Relaxed structures: Fm-3m Pb(111) on R-3m KNdTe2(0001)

7 cells of Pb(111) on 4 of KNdTe2(0001), with [3-1-2] along [1-210]; the film is strained by −1.0% and −1.0% in the plane and +1.4% along its normal. The learned potential PET-MAD placed the film on the substrate, for up to three pairs of terminations. DFT then relaxed up to 6 Å on each side of the interface, with the rest of the substrate held and the rest of the film rigid, and the same atoms of each slab alone.

The interface (K12Nd12Pb35Te24), relaxed in r2SCAN+rVV10:
83
Lattice="-9.1912 0 0 4.5956 -7.9598 0 0 0 51.84" pbc="T T F"
K -2.321 -3.996 6.726
K -4.619 -0.016 6.726
Te -4.619 -5.323 8.676
Te 0.023 -5.295 8.653
Te -6.917 -1.343 8.676
Te -2.275 -1.315 8.653
Nd -2.317 -6.646 10.489
Nd 2.315 -6.628 10.485
Nd -4.615 -2.666 10.489
Nd 0.017 -2.648 10.485
Te -2.298 -3.98 12.3
Te 2.298 -3.98 12.3
Te -4.596 0 12.3
Te 0 0 12.3
K -4.596 -5.307 14.586
K 0 -5.307 14.586
K -6.893 -1.327 14.586
K -2.298 -1.327 14.586
Te -2.298 -6.633 16.872
Te 2.298 -6.633 16.872
Te -4.596 -2.653 16.872
Te 0 -2.653 16.872
Nd -2.298 -3.98 18.643
Nd 2.298 -3.98 18.643
Nd -4.596 0 18.643
Nd 0 0 18.643
Te -4.596 -5.307 20.415
Te 0 -5.307 20.415
Te -6.893 -1.327 20.415
Te -2.298 -1.327 20.415
K -2.298 -6.633 22.701
K 2.298 -6.633 22.701
K -4.596 -2.653 22.701
K 0 -2.653 22.701
Te -2.298 -3.98 24.987
Te 2.298 -3.98 24.987
Te -4.596 0 24.987
Te 0 0 24.987
Nd -4.615 -5.316 26.756
Nd 0.014 -5.295 26.784
Nd -6.918 -1.334 26.755
Nd -2.285 -1.315 26.781
Te -2.335 -6.652 28.521
Te 2.327 -6.613 28.542
Te -4.643 -2.668 28.511
Te 0.023 -2.632 28.547
K -2.337 -3.969 30.476
K -4.592 -0.005 30.49
Pb -7.008 -3.315 33.479
Pb -0.467 -1.114 33.498
Pb -4.409 -5.616 33.577
Pb -3.763 -2.21 33.648
Pb -1.846 -7.895 33.685
Pb 1.565 -6.709 33.658
Pb -1.039 -4.504 33.751
Pb 3.535 -7.222 36.318
Pb -5.032 -3.772 36.322
Pb -7.661 -1.535 36.333
Pb -2.422 -6.05 36.386
Pb 0.945 -4.92 36.376
Pb -1.728 -2.62 36.362
Pb -4.383 -0.384 36.374
Pb -3.642 -7.657 39.243
Pb -0.359 -6.519 39.243
Pb 2.923 -5.382 39.243
Pb -2.985 -4.245 39.243
Pb 0.297 -3.108 39.243
Pb -5.611 -1.971 39.243
Pb -2.329 -0.834 39.243
Pb 1.61 -6.903 42.199
Pb -4.299 -5.766 42.199
Pb -1.016 -4.628 42.199
Pb -6.925 -3.491 42.199
Pb -3.642 -2.354 42.199
Pb -0.36 -1.217 42.199
Pb -6.269 -0.08 42.199
Pb 3.582 -7.278 44.995
Pb -2.327 -6.141 44.995
Pb 0.955 -5.004 44.995
Pb -4.953 -3.867 44.995
Pb -1.671 -2.73 44.995
Pb -7.579 -1.592 44.995
Pb -4.297 -0.455 44.995

The strained slab of Fm-3m Pb(111) alone (Pb35), relaxed in r2SCAN+rVV10:
35
Lattice="-9.1912 0 0 4.5956 -7.9598 0 0 0 25.6" pbc="T T F"
Pb -1.794 -7.809 7.144
Pb 1.488 -6.672 7.144
Pb -4.42 -5.535 7.144
Pb -1.138 -4.398 7.144
Pb -7.046 -3.261 7.144
Pb -3.764 -2.124 7.144
Pb -0.481 -0.987 7.144
Pb 3.503 -7.114 9.892
Pb -2.406 -5.977 9.892
Pb 0.877 -4.84 9.892
Pb -5.032 -3.703 9.892
Pb -1.749 -2.566 9.892
Pb -7.658 -1.429 9.892
Pb -4.375 -0.292 9.892
Pb -3.694 -7.547 12.794
Pb -0.412 -6.41 12.794
Pb 2.871 -5.273 12.794
Pb -3.038 -4.136 12.794
Pb 0.245 -2.999 12.794
Pb -5.664 -1.862 12.794
Pb -2.381 -0.725 12.794
Pb -1.725 -7.931 15.749
Pb 1.557 -6.793 15.749
Pb -4.352 -5.656 15.749
Pb -1.069 -4.519 15.749
Pb -6.978 -3.382 15.749
Pb -3.695 -2.245 15.749
Pb -0.412 -1.108 15.749
Pb 3.529 -7.169 18.545
Pb -2.38 -6.032 18.545
Pb 0.903 -4.895 18.545
Pb -5.006 -3.758 18.545
Pb -1.723 -2.62 18.545
Pb -7.632 -1.483 18.545
Pb -4.349 -0.346 18.545
